Relaxed surfaces of Te5Y4 (I4/m)

Miller indices refer to the conventional cell with roughly a = 9.7 Å, c = 6.1 Å. A slab's termination, or an adsorbate's site, needn't be the most stable one. Unless it was free, the lattice is the bulk crystal's, which may come from another functional.

A (001) slab with H added as an adsorbate (1 H, 15 Te and 12 Y atoms), relaxed in r2SCAN with the first 18 atoms held:
28
Lattice="9.6743 0 0 0 9.6743 0 0 0 21.4543" pbc="T T F"
Te 0 0 5.912
Te 5.804 1.903 6.282
Te 1.903 3.87 6.282
Te 7.772 5.804 6.282
Te 3.87 7.772 6.282
Y 2.907 0.998 6.569
Y 8.677 2.907 6.569
Y 0.998 6.768 6.569
Y 6.768 8.677 6.569
Te 2.785 0.934 9.477
Y 5.748 1.956 9.477
Te 8.74 2.785 9.477
Y 1.956 3.926 9.477
Te 4.837 4.837 9.477
Y 7.718 5.748 9.477
Te 0.934 6.89 9.477
Y 3.926 7.718 9.477
Te 6.89 8.74 9.477
H 0.737 1.538 11.612
Y 2.536 0.994 12.416
Y 8.857 2.592 12.42
Y 0.928 6.756 12.432
Y 6.731 8.571 12.431
Te 5.79 1.788 12.6
Te 7.768 5.654 12.612
Te 1.949 3.953 12.716
Te 3.788 7.826 12.653
Te 9.516 9.409 13.665

A (001) slab with H added as an adsorbate (1 H, 15 Te and 12 Y atoms), relaxed in r2SCAN with the first 18 atoms held:
28
Lattice="9.6743 0 0 0 9.6743 0 0 0 21.4543" pbc="T T F"
Te 0 0 5.912
Te 5.804 1.903 6.282
Te 1.903 3.87 6.282
Te 7.772 5.804 6.282
Te 3.87 7.772 6.282
Y 2.907 0.998 6.569
Y 8.677 2.907 6.569
Y 0.998 6.768 6.569
Y 6.768 8.677 6.569
Te 2.785 0.934 9.477
Y 5.748 1.956 9.477
Te 8.74 2.785 9.477
Y 1.956 3.926 9.477
Te 4.837 4.837 9.477
Y 7.718 5.748 9.477
Te 0.934 6.89 9.477
Y 3.926 7.718 9.477
Te 6.89 8.74 9.477
Y 2.904 0.992 12.401
Y 8.663 2.929 12.395
Y 6.81 8.704 12.401
Te 1.899 3.846 12.615
Te 7.734 5.81 12.618
Te 3.915 7.795 12.622
Te 5.793 1.915 12.658
Y 0.991 6.79 12.754
Te 9.661 0.075 12.985
H 1.025 6.694 14.713

A (001) slab with N added as an adsorbate (1 N, 15 Te and 12 Y atoms), relaxed in r2SCAN with the first 18 atoms held:
28
Lattice="9.6743 0 0 0 9.6743 0 0 0 21.4543" pbc="T T F"
Te 0 0 5.912
Te 5.804 1.903 6.282
Te 1.903 3.87 6.282
Te 7.772 5.804 6.282
Te 3.87 7.772 6.282
Y 2.907 0.998 6.569
Y 8.677 2.907 6.569
Y 0.998 6.768 6.569
Y 6.768 8.677 6.569
Te 2.785 0.934 9.477
Y 5.748 1.956 9.477
Te 8.74 2.785 9.477
Y 1.956 3.926 9.477
Te 4.837 4.837 9.477
Y 7.718 5.748 9.477
Te 0.934 6.89 9.477
Y 3.926 7.718 9.477
Te 6.89 8.74 9.477
Y 2.992 0.877 12.38
Y 1.166 6.606 12.392
Y 8.613 2.655 12.489
Y 7.037 8.918 12.495
Te 5.671 2.057 12.594
Te 7.887 5.885 12.619
Te 1.853 3.695 12.665
Te 4.035 7.712 12.658
N 8.616 0.587 13.046
Te 0.612 9.303 13.823

A (001) slab with N added as an adsorbate (1 N, 15 Te and 12 Y atoms), relaxed in r2SCAN with the first 18 atoms held:
28
Lattice="9.6743 0 0 0 9.6743 0 0 0 21.4543" pbc="T T F"
Te 0 0 5.912
Te 5.804 1.903 6.282
Te 1.903 3.87 6.282
Te 7.772 5.804 6.282
Te 3.87 7.772 6.282
Y 2.907 0.998 6.569
Y 8.677 2.907 6.569
Y 0.998 6.768 6.569
Y 6.768 8.677 6.569
Te 2.785 0.934 9.477
Y 5.748 1.956 9.477
Te 8.74 2.785 9.477
Y 1.956 3.926 9.477
Te 4.837 4.837 9.477
Y 7.718 5.748 9.477
Te 0.934 6.89 9.477
Y 3.926 7.718 9.477
Te 6.89 8.74 9.477
Te 5.863 2.028 12.465
Y 8.768 2.819 12.474
Y 0.903 6.853 12.474
Te 3.809 7.644 12.466
Te 1.902 3.902 12.615
Te 7.77 5.769 12.614
Te 9.673 9.673 13.554
Y 3.319 0.74 13.736
Y 6.347 8.933 13.742
N 4.833 0.001 14.817

A (001) slab (15 Te and 12 Y atoms), relaxed in r2SCAN with the first 18 atoms held:
27
Lattice="9.6743 0 0 0 9.6743 0 0 0 21.4543" pbc="T T F"
Te 0 0 5.912
Te 5.804 1.903 6.282
Te 1.903 3.87 6.282
Te 7.772 5.804 6.282
Te 3.87 7.772 6.282
Y 2.907 0.998 6.569
Y 8.677 2.907 6.569
Y 0.998 6.768 6.569
Y 6.768 8.677 6.569
Te 2.785 0.934 9.477
Y 5.748 1.956 9.477
Te 8.74 2.785 9.477
Y 1.956 3.926 9.477
Te 4.837 4.837 9.477
Y 7.718 5.748 9.477
Te 0.934 6.89 9.477
Y 3.926 7.718 9.477
Te 6.89 8.74 9.477
Y 2.908 0.995 12.386
Y 8.681 2.9 12.386
Y 1.004 6.768 12.385
Y 6.777 8.672 12.386
Te 5.81 1.895 12.673
Te 1.905 3.867 12.671
Te 7.78 5.799 12.672
Te 3.877 7.771 12.672
Te 0.009 9.669 13.071
